Relaxed surfaces of Al3P2S2Tl (I-4m2)

Miller indices refer to the conventional cell with roughly a = 3.8 Å, c = 24.5 Å. A slab's termination, or an adsorbate's site, needn't be the most stable one. Unless it was free, the lattice is the bulk crystal's, which may come from another functional.

A (001) slab (6 Al, 4 P, 4 S and 2 Tl atoms), relaxed in r2SCAN+rVV10:
16
Lattice="5.364 0 0 0 5.364 0 0 0 26.6673" pbc="T T F"
Tl 1.341 1.341 7.638
S 4.023 1.341 9.235
S 1.341 4.023 9.249
Al 2.727 2.718 10.559
Al 5.319 5.328 10.559
P 1.341 1.341 11.898
P 4.023 4.023 11.987
Al 2.645 0 13.334
Al 0.037 2.682 13.334
P 4.023 1.341 14.681
P 1.341 4.023 14.769
Al 5.319 0.036 16.108
Al 2.727 2.646 16.108
S 1.341 1.341 17.418
S 4.023 4.023 17.432
Tl 1.341 4.023 19.029

A (001) slab (12 Al, 8 P, 8 S and 4 Tl atoms), relaxed in r2SCAN+rVV10 with the first 18 atoms held:
32
Lattice="5.364 0 0 0 5.364 0 0 0 38.9347" pbc="T T F"
Al 2.682 0 13.334
Al 0 2.682 13.334
P 4.023 1.341 14.736
P 1.341 4.023 14.736
Al 0 0 16.129
Al 2.682 2.682 16.129
S 1.341 1.341 17.462
S 4.023 4.023 17.462
Tl 4.023 1.341 19.467
Tl 1.341 4.023 19.467
S 1.341 1.341 21.473
S 4.023 4.023 21.473
Al 2.682 0 22.806
Al 0 2.682 22.806
P 4.023 1.341 24.199
P 1.341 4.023 24.199
Al 0 0 25.601
Al 2.682 2.682 25.601
Tl 1.341 1.341 7.635
S 4.023 1.341 9.241
S 1.341 4.023 9.241
Al 2.714 2.713 10.558
Al 5.332 5.333 10.558
P 1.341 1.341 11.915
P 4.023 4.023 11.969
P 1.341 1.341 26.966
P 4.023 4.023 27.019
Al 2.65 0.031 28.376
Al 0.032 2.651 28.376
S 4.023 1.341 29.694
S 1.341 4.023 29.693
Tl 4.023 4.023 31.3
